Computed properties of CrCu3Te3Se (R3m)

CrCu3Te3Se was derived from CrCu3Se4 (P-43m; itself a constructed crystal) by replacing 75% of the Se by Te in an ordered pattern.

How was it computed?
We optimised the atoms and lattice with plane-wave r2SCAN, keeping the symmetry. For comparison we relaxed it with the hybrid HSE06 and PBEsol.

Computing times, on virtual CPUs of a shared AMD EPYC server
Method | k-points | One run
r2SCAN | 7×7×7 | 3.8 min on 1 CPU
PBEsol | 7×7×7 | 2.4 min on 1 CPU
HSE06 | 6×6×6 | 1.9 min on 16 CPUs
HISS | 6×6×6 | 1.7 min on 16 CPUs
PBEsol+DMFT (w2dynamics) | 6×6×6 | not given
One run is the wall time to compute the 8-atom cell from scratch, at fixed geometry with those k-points, plus any analysis of its bands, orbitals and charges, which differs between methods. DMFT's k-points and times are for primitive cells, which can have fewer atoms, and one run covers its bands and all the iterations of its loop.

r2SCAN tends to overstate a metal's moments. HSE06 tends to make a metal's bands too wide and its moments too large, so a GGA is often nearer to measurement. Bulk CrCu3Te3Se was computed with parallel spins. At its relaxed geometry under PBEsol, the lower of two antiparallel starts ends about 30 meV per magnetic atom higher, and no other order was tried. That test may not hold for r2SCAN, which finds much larger moments.

What does the calculation predict?
Formation energy (eV/atom): r2SCAN gives −0.205, HSE06 gives −0.192, PBEsol gives −0.103
Spin moment per atom (μB): r2SCAN gives 0.13, HSE06 gives 0.13, PBEsol gives 0.13
Volume per atom (Å³): r2SCAN gives 25.05, HSE06 gives 26.03, PBEsol gives 23.61
Bulk modulus (GPa): PBEsol gives 33

It has no band gap in r2SCAN, and the states at the Fermi level are mainly Te p, Cu d and Cr d. It has none in HSE06 or HISS either. Dynamical mean-field theory (PBEsol+DMFT in w2dynamics; U = 4.5 eV and J = 0.7 eV on Cr d; a static U of 3 eV on Se p and 2 eV on Te p) describes the paramagnet at 600 K. Such results depend on U and J, and some true Mott insulators stay metals. The paramagnet is a metal whose quasiparticles are damped, so its mass enhancement is rough. It has a mass enhancement of 3.0 and unscreened d moments of up to 1.8 μB.

What is known of its stability?
At 0 K, r2SCAN finds no imaginary vibration at the zone centre.

Where are the atoms?
The crystal is trigonal (R3m). Its primitive cell in POSCAR format:
CrCu3Te3Se
1.0
5.8519 -0.0408 0.0408
-0.0408 5.8519 -0.0408
0.0408 -0.0408 5.8519
Cr Cu Te Se
1 3 3 1
Direct
0.5028 0.4972 0.5028
0.9952 0.4936 0.5064
0.5064 0.0048 0.5064
0.5064 0.4936 0.9952
0.2498 0.2419 0.2498
0.2498 0.7502 0.7581
0.7581 0.7502 0.2498
0.7314 0.2686 0.7314